Relaxed crystal structures

Ni12GaB5 (Immm), relaxed in r2SCAN:
{"group": "Immm", "cell": {"a": 6.63, "b": 6.661, "c": 7.471}, "sites": [["Ni", "8l", 0, 0.1864, 0.2743], ["Ni", "8m", 0.3122, 0, 0.1764], ["Ni", "8n", 0.2162, 0.3173, 0], ["Ga", "2a", 0, 0, 0], ["B", "2c", 0.5, 0.5, 0], ["B", "4h", 0, 0.3492, 0.5], ["B", "4j", 0.5, 0, 0.3811]]}

Mg2Pd7CdB2 (Cmmm), relaxed in r2SCAN:
{"group": "Cmmm", "cell": {"a": 4.198, "b": 20.04, "c": 4.195}, "sites": [["Pd", "2a", 0, 0, 0], ["Cd", "2c", 0.5, 0, 0.5], ["Pd", "4i", 0, 0.2074, 0], ["Pd", "4i", 0, 0.3976, 0], ["Pd", "4j", 0, 0.0969, 0.5], ["Mg", "4j", 0, 0.307, 0.5], ["B", "4i", 0, 0.1077, 0]]}

Pd3CdB (Pm-3m), relaxed in r2SCAN:
{"group": "Pm-3m", "cell": {"a": 4.182}, "sites": [["Cd", "1a", 0, 0, 0], ["B", "1b", 0.5, 0.5, 0.5], ["Pd", "3c", 0, 0.5, 0.5]]}

NaPd7CdTlB2 (Pmma), relaxed in r2SCAN:
{"group": "Pmma", "cell": {"a": 4.222, "b": 4.228, "c": 20.596}, "sites": [["Pd", "2e", 0.25, 0, 0.0516], ["Tl", "2f", 0.25, 0.5, 0.9435], ["B", "2e", 0.25, 0, 0.1539], ["Pd", "2f", 0.25, 0.5, 0.1535], ["Pd", "2e", 0.25, 0, 0.8498], ["Pd", "2e", 0.25, 0, 0.2545], ["Na", "2f", 0.25, 0.5, 0.7464], ["Pd", "2f", 0.25, 0.5, 0.3518], ["Pd", "2e", 0.25, 0, 0.6432], ["B", "2e", 0.25, 0, 0.3576], ["Pd", "2e", 0.25, 0, 0.4562], ["Cd", "2f", 0.25, 0.5, 0.5529]]}
